Relaxed surfaces of Bi5Ru2O12 (C2/m)

Miller indices refer to the conventional cell with roughly a = 12.7 Å, b = 6.0 Å, c = 7.4 Å, beta = 107.1°. A slab's termination, or an adsorbate's site, needn't be the most stable one. Unless it was free, the lattice is the bulk crystal's, which may come from another functional.

A (312) slab (30 Bi, 72 O and 12 Ru atoms), relaxed in r2SCAN:
114
Lattice="10.9752 0 0 2.6696 11.3698 0 0 0 27.1842" pbc="T T F"
O 2.125 1.743 6.165
O 9.411 2.748 7.355
Ru 1.584 2.621 7.482
O 11.778 4.331 7.454
Bi 4.846 4.209 7.681
O 5.419 8.812 7.795
Bi 11.684 9.864 7.805
O 5.251 2.148 7.887
O 12.18 7.831 7.998
Bi 7.387 8.545 8.252
O 6.857 4.111 8.446
Bi 3.618 7.953 8.532
Bi 7.481 1.985 8.561
Ru 10.379 3.629 8.601
O 9.356 5.318 8.556
O 3.024 3.258 8.673
O 2.762 9.916 8.688
O 9.976 9.006 8.91
O 0.576 1.94 8.975
O 4.52 5.46 9.427
O 7.062 6.793 9.489
O 11.386 11.223 9.516
Bi 4.058 1.24 9.554
Bi 10.997 7.005 9.649
Ru 7.944 5.05 9.826
O 7.396 9.844 9.912
O 8.817 3.238 9.98
O 11.427 4.427 10.231
O 6.145 1.222 10.288
Bi 10.969 0.04 10.374
O 2.119 6.924 10.491
O 4.562 8.056 10.572
Bi 9.6 10.329 10.69
Bi 2.657 4.503 10.752
Ru 5.625 6.289 10.84
O 6.529 4.595 11.212
O 9.057 5.734 11.228
O 4.798 11.342 11.228
O 3.657 2.483 11.297
O 10.655 8.286 11.584
O 13.198 9.512 11.657
Ru 3.089 7.74 11.942
Bi 6.053 9.569 11.95
Bi 10.267 3.821 12.025
O 4.11 5.998 12.099
O 6.604 7.194 12.227
O 10.895 1.523 12.367
Bi 6.185 2.731 12.619
O 1.527 4.007 12.797
O 8.268 9.57 12.768
Bi 2.126 1.523 12.879
O 10.794 10.743 12.871
Bi 8.869 7.175 12.997
Ru 11.823 9.02 12.997
O 8.21 2.651 13.346
O 1.743 7.264 13.295
O 4.308 8.509 13.285
O 10.241 5.393 13.835
O 5.733 0.78 13.885
O 5.837 10.905 13.896
Bi 9.582 0.869 14.184
Ru 9.298 10.394 14.184
Bi 5.35 6.521 14.302
O 10.327 8.671 14.309
O 5.949 4.037 14.384
O 12.853 9.843 14.412
Bi 1.291 5.313 14.562
O 7.557 6.52 14.813
O 0.872 0.85 14.954
O 3.366 2.046 15.082
Ru 4.387 0.304 15.239
Bi 8.184 4.223 15.156
Bi 4.093 9.844 15.231
O 7.923 9.902 15.524
O 10.465 11.128 15.596
O 3.819 5.561 15.883
O 9.394 2.31 15.953
O 0.947 3.449 15.969
O 5.347 8.071 15.953
Ru 1.851 1.755 16.341
Bi 4.819 3.541 16.429
Bi 11.52 9.084 16.491
O 5.584 11.358 16.609
O 5.357 1.12 16.689
Bi 7.483 8.004 16.807
O 12.307 6.822 16.893
O 7.024 3.617 16.95
O 9.635 4.806 17.201
O 2.749 9.57 17.269
Ru 10.508 2.994 17.355
Bi 7.454 1.038 17.532
Bi 3.418 6.804 17.626
O 0.414 1.251 17.692
O 9.735 8.19 17.665
O 2.956 2.584 17.754
O 6.9 6.104 18.206
O 11.145 10.407 18.271
O 4.452 4.786 18.508
O 7.384 9.497 18.493
Bi 3.858 0.091 18.649
O 9.096 2.726 18.625
Ru 8.072 4.415 18.58
Bi 10.97 6.059 18.62
O 11.594 3.933 18.734
Bi 2.758 10.869 18.929
O 6.271 0.213 19.183
O 2.225 5.896 19.294
Bi 9.436 9.55 19.376
O 4.726 10.602 19.386
Bi 2.63 3.835 19.5
O 6.673 3.713 19.727
Ru 5.892 5.423 19.699
O 9.04 5.296 19.826
O 5.351 6.301 21.016

A (312) slab (50 Bi, 120 O and 20 Ru atoms), relaxed in r2SCAN:
190
Lattice="10.9752 0 0 2.6696 11.3698 0 0 0 35.9573" pbc="T T F"
O 2.131 1.693 6.186
O 9.399 2.727 7.34
O 11.764 4.3 7.41
Ru 1.575 2.596 7.481
Bi 4.83 4.203 7.674
O 5.38 8.812 7.792
Bi 11.648 9.823 7.791
O 5.235 2.145 7.891
O 12.146 7.786 7.975
Bi 7.354 8.558 8.226
O 6.845 4.112 8.427
Bi 7.476 1.982 8.544
O 9.352 5.319 8.524
Bi 3.584 7.932 8.522
Ru 10.37 3.622 8.578
O 3.004 3.257 8.671
O 2.709 9.883 8.686
O 9.949 8.976 8.912
O 0.558 1.934 8.98
O 4.505 5.454 9.418
O 7.039 6.795 9.449
O 11.327 11.211 9.485
Bi 4.051 1.237 9.556
Bi 10.967 6.964 9.637
Ru 7.936 5.059 9.801
O 7.378 9.868 9.879
O 8.807 3.245 9.96
O 11.422 4.444 10.184
O 6.144 1.194 10.28
Bi 10.944 0.037 10.366
O 2.1 6.92 10.487
O 4.534 8.047 10.56
Bi 9.577 10.33 10.666
Bi 2.642 4.489 10.752
Ru 5.617 6.29 10.815
O 6.529 4.602 11.192
O 9.046 5.767 11.188
O 4.744 11.334 11.193
O 3.682 2.488 11.297
O 10.633 8.255 11.61
O 13.171 9.507 11.689
Ru 3.068 7.726 11.936
Bi 6.022 9.579 11.922
Bi 10.252 3.813 12.001
O 4.113 5.994 12.091
O 6.613 7.202 12.191
O 10.839 1.534 12.311
Bi 6.204 2.731 12.612
O 1.482 3.986 12.764
O 8.234 9.537 12.789
Bi 2.088 1.537 12.87
O 10.767 10.713 12.866
Bi 8.83 7.174 13.008
Ru 11.781 8.987 12.992
O 8.249 2.677 13.324
O 1.714 7.234 13.289
O 4.3 8.503 13.26
O 5.839 10.929 13.818
O 5.718 0.787 13.876
O 10.122 5.311 13.893
Bi 9.541 0.907 14.153
Bi 5.348 6.484 14.241
Ru 9.258 10.399 14.177
O 10.301 8.658 14.334
O 5.969 4.046 14.36
O 12.796 9.755 14.499
Bi 1.262 5.326 14.592
O 0.793 0.92 14.872
O 7.571 6.518 14.895
O 3.3 2.036 15.042
Ru 4.33 0.305 15.214
Bi 8.219 4.303 15.168
Bi 4.059 9.829 15.196
O 3.693 5.461 15.56
O 7.892 9.935 15.55
O 10.434 11.151 15.564
O 9.329 2.259 16.002
O 5.113 7.959 15.968
O 0.899 3.481 16.071
Ru 1.785 1.721 16.331
Bi 4.72 3.577 16.353
Bi 11.552 9.117 16.384
O 5.483 11.359 16.504
O 12.167 6.869 16.638
O 5.332 1.128 16.662
Bi 7.53 8.072 16.981
O 6.954 3.655 17.053
O 9.449 4.717 17.24
O 2.808 9.354 17.17
Bi 3.422 6.933 17.315
Bi 7.519 1.106 17.436
Ru 10.48 2.972 17.392
O 0.383 1.212 17.653
O 2.952 2.464 17.721
O 9.662 8.075 17.679
O 4.497 4.924 18.237
O 7.065 6.176 18.304
O 11.432 10.682 18.278
Bi 10.905 6.282 18.521
Bi 4.026 0.454 18.642
Ru 7.944 4.415 18.566
O 8.975 2.67 18.717
O 7.31 9.403 18.787
O 11.47 3.732 18.904
Bi 2.588 10.685 18.976
O 6.256 0.519 19.32
O 2.116 6.259 19.296
O 4.635 7.399 19.453
Bi 2.728 3.811 19.605
Ru 5.664 5.666 19.626
Bi 9.542 9.64 19.573
O 6.55 3.906 19.886
O 9.095 5.128 19.955
O 5.005 10.798 19.99
O 3.756 1.926 20.397
O 10.659 7.606 20.393
O 2.226 8.822 20.407
Ru 3.118 7.083 20.743
Bi 10.205 3.084 20.789
Bi 6.059 8.928 20.761
O 4.149 5.352 20.915
O 10.853 0.869 21.062
O 6.656 6.468 21.085
Bi 6.187 2.061 21.365
O 8.297 9.002 21.458
O 1.48 3.341 21.598
O 10.793 10.099 21.624
Bi 2.1 0.904 21.717
Bi 8.883 6.481 21.804
Ru 11.836 8.358 21.781
O 8.302 2.077 22.064
O 1.731 6.601 22.081
O 4.279 7.828 22.14
O 10.175 4.71 22.633
O 5.734 0.153 22.668
O 5.818 10.254 22.697
Bi 9.594 0.214 22.95
Ru 9.313 9.771 22.966
Bi 5.361 5.85 23.087
O 10.326 8.044 23.092
O 5.966 3.401 23.193
O 12.86 9.22 23.168
Bi 1.244 4.657 23.346
O 7.585 5.854 23.646
O 0.836 0.185 23.767
O 3.336 1.393 23.866
Bi 8.172 3.575 23.956
Bi 4.097 9.178 24.035
Ru 7.051 11.031 24.021
O 7.923 9.251 24.268
O 10.46 10.503 24.347
O 3.767 4.899 24.66
O 9.378 1.62 24.769
O 0.919 2.786 24.766
O 5.375 7.424 24.764
Ru 1.832 1.097 25.143
Bi 4.807 2.899 25.206
Bi 11.517 8.427 25.291
O 5.584 10.711 25.397
O 5.349 0.468 25.47
Bi 7.48 7.35 25.591
O 12.28 6.194 25.677
O 7.002 2.943 25.773
O 9.616 4.142 25.998
O 2.739 8.89 26.078
Ru 10.488 2.329 26.157
Bi 7.457 0.423 26.321
Bi 3.397 6.15 26.401
O 0.41 0.593 26.508
O 2.944 1.933 26.539
O 9.766 7.546 26.473
O 6.89 5.454 26.978
O 11.145 9.781 27.045
O 4.444 4.131 27.286
O 7.409 8.874 27.271
O 9.072 2.068 27.434
Ru 8.054 3.765 27.379
Bi 10.948 5.405 27.413
Bi 6.534 10.825 27.436
O 11.579 3.275 27.53
Bi 2.764 10.2 27.732
O 8.948 10.971 27.982
O 2.213 5.243 28.066
Bi 9.445 8.934 28.167
O 4.738 9.945 28.165
Bi 2.619 3.184 28.283
O 6.66 3.088 28.547
Ru 5.873 4.792 28.476
O 9.025 4.66 28.617
O 5.318 5.694 29.771

A (111) slab (30 Bi, 72 O and 12 Ru atoms), relaxed in r2SCAN:
114
Lattice="11.679 0 0 3.6506 11.6083 0 0 0 27.9256" pbc="T T F"
O 7.053 0.231 7.315
O 13.514 11.569 7.668
O 4.525 0.6 7.767
Bi 6.016 2.289 7.816
Bi 8.108 6.111 7.875
Bi 9.113 10.216 7.864
O 6.435 4.541 8.324
O 9.424 7.786 8.393
Ru 8.462 0.085 8.552
O 6.494 7.033 8.867
O 7.863 1.791 9.033
O 3.644 4.616 9.118
O 11.016 10.246 9.109
Ru 5.221 5.623 9.375
O 9.13 5.404 9.567
Bi 10.986 6.815 9.611
Bi 3.371 0.787 9.7
O 8.018 10.358 9.727
O 5.225 2.369 9.834
O 12.887 8.544 10.027
Bi 5.614 8.917 10.123
Bi 9.817 3.242 10.239
O 4.257 7.189 10.178
O 11.469 4.59 10.289
O 5.074 11.359 10.255
O 12.698 11.459 10.404
Ru 4.262 3.936 10.823
Ru 11.817 9.749 10.877
O 5.902 5.054 11.03
O 2.742 2.653 11.192
O 10.451 8.159 11.299
O 6.852 8.194 11.699
O 4.43 0.548 11.818
Bi 6.547 1.636 11.821
Bi 2.726 7.47 11.775
O 8.571 3.718 11.915
O 3.188 5.231 11.931
O 10.565 11.017 11.902
Bi 3.737 11.527 11.855
O 11.031 2.314 11.951
O 4.377 9.326 12.042
Bi 8.623 9.908 12.047
Bi 12.643 4.185 12.075
Bi 7.858 5.869 12.069
O 12.32 6.408 12.138
O 4.859 3.05 12.576
O 12.538 9.089 12.708
Ru 3.342 1.834 12.92
O 1.81 0.505 13.09
Ru 11.194 7.625 13.094
O 9.695 6.348 13.311
Bi 5.608 8.378 13.706
Bi 9.7 2.561 13.801
O 3.645 7.191 13.845
O 2.517 3.269 13.919
O 6.745 5.955 13.917
O 10.08 9.007 13.919
O 7.089 1.568 13.996
O 11.316 4.256 13.996
O 7.399 10.126 13.992
O 10.185 0.334 14.07
Bi 4.131 4.964 14.113
Bi 11.874 10.754 14.208
O 4.138 1.174 14.602
O 12.019 7.023 14.827
Ru 6.288 11.507 14.82
Ru 10.49 5.691 14.994
O 4.944 10.043 15.205
O 8.974 4.474 15.338
O 1.516 1.116 15.783
Bi 5.974 1.656 15.844
Bi 1.189 3.34 15.841
Bi 8.86 9.224 15.867
O 13.107 9.808 15.872
O 10.644 2.294 15.984
O 5.259 3.804 15.997
O 2.801 5.209 15.964
O 6.917 8.115 16.009
Bi 11.105 0.054 16.14
Bi 7.285 5.888 16.092
O 9.401 6.976 16.095
Bi 13.746 7.607 16.06
O 10.631 10.936 16.215
O 7.032 10.97 16.614
O 11.09 4.871 16.722
O 7.93 2.47 16.882
Ru 5.665 9.382 17.035
Ru 9.569 3.588 17.092
O 4.785 7.672 17.509
O 2.358 2.94 17.631
O 9.575 0.335 17.737
Bi 4.014 4.281 17.674
O 12.409 7.775 17.66
Bi 11.869 10.215 17.792
O 4.594 10.586 17.886
O 8.607 5.156 18.08
Bi 10.46 6.738 18.213
O 9.464 8.776 18.186
Bi 2.841 0.709 18.299
O 4.7 2.118 18.34
Ru 8.61 1.902 18.538
O 10.186 2.909 18.797
O 6.467 8.885 18.803
O 5.968 5.732 18.883
O 7.336 0.492 19.045
Ru 5.369 7.439 19.362
O 8.054 11.347 19.519
O 7.393 2.984 19.586
Bi 5.72 1.414 20.036
Bi 8.368 8.918 20.048
Bi 7.815 5.235 20.097
O 9.305 6.925 20.145
O 3.967 7.564 20.245
O 6.778 7.294 20.599

A (510) slab (30 Bi, 72 O and 12 Ru atoms), relaxed in r2SCAN:
114
Lattice="7.5619 0 0 1.9473 16.0447 0 0 0 30.4734" pbc="T T F"
O 6.775 13.952 8.076
O 4.16 2.218 8.367
Bi 5.711 3.699 8.653
O 4.026 13.688 8.738
O 7.487 2.087 8.823
Bi 1.533 3.497 8.805
Ru 5.564 14.58 9.112
O 2.681 0.161 9.213
O 3.995 4.897 9.468
Bi 9.356 16.03 9.551
O 7.627 4.676 9.739
O 7.183 16.007 9.763
O 1.865 11.181 9.901
Ru 3.929 1.401 10.032
O 2.493 2.88 10.589
O 4.003 7.646 10.641
Bi 3.561 12.377 10.628
O 5.248 2.928 10.677
Bi 7.715 12.263 10.728
O 1.824 13.739 10.806
O 5.662 13.842 10.778
O 7.297 7.58 10.915
Bi 5.761 8.961 10.929
Bi 1.825 9.13 10.858
Ru 3.863 4.323 11.236
O 0.216 0.512 11.564
O 2.428 5.562 11.754
Bi 7.546 5.571 11.796
O 7.721 10.22 11.806
O 3.536 10.291 11.771
O 3.586 0.709 11.89
O 5.245 5.517 11.94
Ru 3.801 6.834 12.341
Bi 1.822 1.754 12.791
O 7.756 12.926 12.822
O 3.588 13.13 12.81
Bi 5.695 1.98 12.901
O 2.425 8.225 12.928
O 5.116 8.363 12.92
O 3.869 3.323 12.981
Bi 1.827 14.522 13.024
O 7.312 3.464 13.079
Bi 5.72 14.722 13.103
Ru 3.703 9.707 13.624
O 3.877 15.837 13.899
O 5.109 11.042 14.062
O 7.366 15.741 14.149
O 3.7 6.172 14.179
O 2.279 10.924 14.216
Bi 7.62 10.95 14.211
O 7.637 6.167 14.281
Ru 3.735 12.267 14.629
O 1.789 2.548 15.101
O 5.582 2.511 15.091
Bi 7.426 4.076 15.24
Bi 1.807 7.291 15.201
Bi 5.762 7.345 15.215
O 5.089 13.735 15.181
Bi 3.82 4.13 15.255
O 2.483 13.728 15.273
O 3.838 8.872 15.353
O 7.606 8.909 15.364
Ru 3.837 15.197 15.825
O 3.347 0.495 16.238
Bi 5.568 0.471 16.245
O 5.551 5.253 16.173
O 1.926 5.249 16.275
O 7.77 11.724 16.304
O 0.517 0.378 16.392
O 3.695 11.628 16.555
Ru 1.924 1.713 16.83
O 5.876 7.956 17.376
Bi 1.853 12.744 17.352
Bi 5.745 12.943 17.433
O 0.511 3.057 17.534
O 3.201 3.195 17.526
O 1.757 8.097 17.474
Bi 7.493 9.44 17.555
O 3.984 14.334 17.645
O 7.379 14.539 17.633
Bi 3.803 9.667 17.665
Ru 1.826 4.587 18.114
O 7.944 5.904 18.515
O 5.466 1.201 18.647
O 2.039 10.712 18.565
O 2.091 1.129 18.683
Bi 5.642 5.849 18.661
O 3.199 5.858 18.7
O 5.409 10.909 18.892
Ru 1.764 7.098 19.219
Bi 7.428 2.46 19.526
O 5.891 3.84 19.54
Bi 3.801 2.291 19.597
O 5.749 13.727 19.649
O 1.91 13.623 19.678
Bi 7.42 15.203 19.727
O 1.624 3.774 19.813
O 7.94 8.492 19.777
Bi 4.012 15.089 19.827
O 3.133 8.54 19.866
Ru 1.697 10.019 20.423
O 3.761 0.24 20.554
O 5.56 6.744 20.716
O 7.951 11.458 20.692
Bi 5.78 11.435 20.905
O 1.632 6.523 20.986
O 2.944 11.26 21.242
Ru 2.008 12.885 21.344
Bi 4.093 7.923 21.65
O 5.702 9.332 21.631
O 3.545 13.778 21.718
Bi 7.478 7.721 21.802
O 1.467 9.202 22.088
O 8.357 13.513 22.377

A (510) slab (50 Bi, 120 O and 20 Ru atoms), relaxed in r2SCAN:
190
Lattice="7.5619 0 0 1.9473 16.0447 0 0 0 39.4964" pbc="T T F"
O 6.69 13.978 8.054
O 4.108 2.248 8.383
Bi 5.669 3.724 8.671
O 3.937 13.742 8.722
O 7.424 2.112 8.813
Bi 1.487 3.507 8.797
Ru 5.489 14.613 9.096
O 2.622 0.201 9.21
Bi 7.344 0.004 9.526
O 3.947 4.928 9.503
O 7.589 4.698 9.709
O 7.12 16.023 9.754
O 1.773 11.183 9.889
Ru 3.876 1.425 10.042
O 2.438 2.905 10.599
Bi 3.477 12.39 10.583
O 5.195 2.953 10.702
O 3.951 7.656 10.657
Bi 7.624 12.272 10.706
O 1.731 13.741 10.761
O 5.579 13.856 10.757
Bi 5.718 8.949 10.938
Bi 1.757 9.133 10.858
O 7.247 7.567 10.988
Ru 3.806 4.342 11.258
O 0.158 0.525 11.534
O 3.456 10.312 11.733
Bi 7.489 5.543 11.827
O 2.366 5.582 11.78
O 3.535 0.725 11.896
O 7.656 10.241 11.852
O 5.178 5.527 11.997
Ru 3.732 6.854 12.361
Bi 1.744 1.796 12.785
O 7.64 12.996 12.776
O 3.468 13.128 12.774
Bi 5.621 1.983 12.942
O 2.369 8.26 12.909
O 5.057 8.391 12.932
O 3.799 3.336 13.009
Bi 9.294 14.544 12.969
O 7.285 3.4 13.097
Bi 5.658 14.747 13.074
Ru 3.65 9.76 13.582
O 3.805 15.868 13.9
O 5.068 11.104 13.991
O 7.635 6.108 14.221
O 3.611 6.225 14.216
O 2.227 10.919 14.235
Bi 7.481 10.958 14.202
O 7.288 15.726 14.194
Ru 3.658 12.302 14.604
O 5.456 2.487 15.128
O 1.845 2.619 15.089
O 4.963 13.762 15.12
Bi 1.741 7.284 15.16
Bi 5.663 7.431 15.211
O 2.389 13.789 15.186
Bi 3.754 4.069 15.292
Bi 7.431 4.104 15.287
O 7.361 8.962 15.286
O 3.918 8.896 15.367
Ru 3.71 15.215 15.784
O 0.381 0.504 16.239
O 1.794 5.288 16.239
O 3.19 0.439 16.327
Bi 5.51 0.43 16.288
O 5.575 5.23 16.412
O 3.701 11.69 16.446
O 7.556 11.668 16.414
Ru 1.796 1.76 16.866
O 5.584 7.964 17.44
O 1.811 8.055 17.392
Bi 1.73 12.854 17.423
Bi 5.674 12.868 17.41
O 0.537 3.19 17.509
O 3.1 3.198 17.457
Bi 3.808 9.623 17.525
O 3.718 14.397 17.521
Bi 7.433 9.617 17.591
O 7.498 14.408 17.551
Ru 1.819 4.641 18.1
O 5.62 10.776 18.411
Bi 5.595 5.938 18.514
O 1.785 10.796 18.5
O 3.235 5.944 18.587
O 7.973 5.94 18.618
O 1.768 1.079 18.674
O 5.622 1.122 18.788
Ru 1.826 7.241 19.137
O 1.802 13.529 19.647
O 5.598 13.571 19.601
Bi 3.795 2.29 19.701
Bi 7.376 2.264 19.697
O 3.108 8.69 19.735
O 1.85 3.835 19.85
O 8.106 8.674 19.762
Bi 3.837 15.1 19.799
Bi 7.418 15.074 19.795
O 5.616 3.793 19.896
Ru 1.825 10.123 20.36
O 3.643 0.197 20.709
O 7.498 0.24 20.822
O 3.24 11.424 20.879
O 7.978 11.42 20.91
O 1.867 6.569 20.997
Bi 5.619 11.427 20.982
O 5.594 6.588 21.086
Ru 1.832 12.723 21.397
O 3.715 2.956 21.946
Bi 3.78 7.747 21.905
O 7.496 2.967 21.976
Bi 7.406 7.741 21.971
O 3.114 14.174 21.988
O 8.113 14.166 22.04
Bi 1.921 4.51 22.073
Bi 5.54 4.496 22.086
O 1.84 9.309 22.105
O 5.629 9.4 22.056
Ru 9.417 15.604 22.63
O 3.658 5.696 23.082
O 7.513 5.675 23.05
O 5.638 12.134 23.084
Bi 3.756 0.889 23.207
O 6.075 0.881 23.169
O 1.323 0.815 23.258
O 1.858 12.076 23.258
Ru 7.503 2.149 23.712
O 7.295 8.468 24.129
O 3.853 8.402 24.21
Bi 3.782 13.26 24.209
Bi 7.46 13.295 24.205
O 1.262 3.575 24.311
Bi 5.551 9.933 24.285
Bi 1.91 10.08 24.336
O 6.25 3.602 24.376
O 1.807 14.745 24.408
O 5.757 14.877 24.369
Ru 7.555 5.062 24.892
O 3.925 1.638 25.302
O 1.424 6.445 25.261
Bi 3.733 6.406 25.294
O 7.602 11.139 25.28
O 3.578 11.256 25.276
O 6.145 6.261 25.506
O 7.408 1.496 25.597
Ru 7.563 7.604 25.914
Bi 5.555 2.618 26.423
O 3.928 13.964 26.399
Bi 1.919 2.82 26.528
O 7.414 14.028 26.487
O 6.156 8.973 26.564
O 1.282 9.104 26.588
Bi 5.592 15.381 26.554
O 7.745 4.236 26.723
O 3.573 4.368 26.721
Bi 1.907 15.568 26.711
Ru 7.481 10.511 27.135
O 6.035 11.837 27.499
O 5.73 0.594 27.6
O 3.557 7.123 27.644
Bi 3.724 11.822 27.668
O 8.847 11.782 27.716
O 7.758 7.052 27.763
O 1.546 0.795 27.963
Ru 7.407 13.022 28.238
O 3.966 9.797 28.508
Bi 1.895 8.231 28.639
Bi 5.495 8.415 28.559
O 5.634 3.508 28.74
O 1.921 3.623 28.736
Bi 3.59 5.092 28.79
O 7.262 9.708 28.839
O 6.018 14.411 28.794
Bi 7.736 4.974 28.914
O 8.775 14.46 28.897
Ru 7.337 15.939 29.454
O 1.878 6.181 29.608
O 4.094 1.341 29.742
O 3.624 12.666 29.787
Bi 1.922 1.316 29.97
O 7.266 12.436 29.994
O 6.645 1.118 30.286
Ru 5.725 2.751 30.4
Bi 2.164 13.858 30.699
O 3.789 15.253 30.683
O 7.278 3.621 30.774
Bi 5.544 13.64 30.825
O 7.106 15.116 31.113
O 4.525 3.386 31.443

A (130) slab (30 Bi, 72 O and 12 Ru atoms, net moment 2 μB), relaxed in r2SCAN:
114
Lattice="7.5619 0 0 1.7058 18.5228 0 0 0 27.8102" pbc="T T F"
O 1.937 4.404 6.762
O 1.661 7.305 7.001
Ru 1.817 5.791 7.778
Bi 3.521 15.871 7.889
O 4.138 18.103 8.29
O 3.762 10.596 8.54
Bi 1.78 1.773 8.634
O 3.66 13.986 8.92
O 8.002 5.458 9.076
O 3.212 5.756 9.09
O 5.289 16.017 9.149
Bi 5.586 5.512 9.172
O 1.96 16.26 9.193
Bi 2.192 9.646 9.464
Bi 5.488 9.748 9.528
O 3.523 1.29 9.823
Ru 5.174 17.829 9.848
O 0.364 1 9.929
O 1.992 3.407 10.189
O 5.44 3.8 10.272
Bi 5.35 13.934 10.267
O 1.38 11.347 10.435
O 6.112 11.579 10.376
Bi 1.813 13.72 10.39
Ru 1.823 5.379 10.518
O 5.704 6.868 10.717
O 1.712 7.243 10.881
O 3.821 9.36 10.884
Bi 9.159 17.527 10.903
O 6.85 17.658 10.905
O 3.915 17.559 11.145
O 7.04 9.336 11.293
Bi 3.802 2.808 11.472
O 3.628 13.266 11.507
Bi 7.448 2.741 11.676
Ru 7.462 11.187 11.822
O 0.579 5.045 12.006
O 3.127 5.065 11.991
O 7.866 13.113 11.997
O 1.819 15.332 12.044
O 5.464 15.39 12.007
Bi 7.381 7.434 12.256
Ru 5.504 17.365 12.338
Bi 3.793 7.345 12.379
O 3.744 0.725 12.742
O 7.455 0.778 12.864
Bi 3.665 11.044 12.911
O 1.688 2.861 13.015
O 1.367 10.669 13.026
O 5.958 11.307 13.083
O 5.841 3.1 13.306
Bi 3.593 14.738 13.435
Bi 7.585 14.661 13.511
Ru 1.851 4.83 13.565
O 2.06 6.816 13.722
O 5.419 6.571 13.825
O 6.761 17.143 13.845
O 4.225 17.043 13.86
O 3.87 9.086 13.998
O 7.219 8.825 14.105
Ru 7.436 10.813 14.242
Bi 5.689 0.939 14.322
Bi 1.699 0.973 14.256
O 3.486 12.547 14.512
O 3.334 4.33 14.714
O 7.926 4.96 14.791
O 7.601 12.782 14.778
Bi 5.629 4.604 14.902
O 1.806 14.859 14.909
O 5.514 14.955 15.038
Bi 5.489 8.306 15.433
Ru 5.491 16.824 15.387
Bi 1.905 8.202 15.579
O 7.428 0.328 15.74
O 3.785 0.253 15.759
O 1.447 2.509 15.809
O 1.144 10.601 15.807
O 6.152 10.6 15.821
Ru 1.837 4.437 15.984
Bi 1.84 12.909 16.098
O 5.633 2.395 16.29
Bi 5.472 12.829 16.345
O 2.259 6.288 16.529
O 6.923 16.617 16.768
O 5.479 6.273 16.934
O 7.579 8.415 16.944
O 4.123 16.522 16.89
Bi 1.748 16.626 16.867
O 3.573 8.764 17.125
Ru 7.463 10.281 17.295
Bi 7.46 1.895 17.39
O 3.205 4.026 17.422
O 7.93 4.283 17.376
Bi 3.92 1.712 17.512
O 3.861 11.836 17.531
O 7.284 12.259 17.618
O 1.369 14.637 17.85
O 5.711 14.36 18.073
Ru 5.657 16.315 18.115
Bi 3.819 5.862 18.284
Bi 7.113 5.978 18.344
O 9.061 17.901 18.592
O 6.074 9.905 18.727
Bi 3.702 10.137 18.651
O 1.284 10.218 18.733
O 5.608 1.575 18.841
O 5.603 18.094 18.783
Bi 7.533 13.889 19.179
O 5.549 5.008 19.263
O 6.929 16.053 19.562
Bi 7.502 18.241 19.912
Ru 7.47 9.897 20.038
O 7.644 8.412 20.86
O 7.368 11.323 21.008
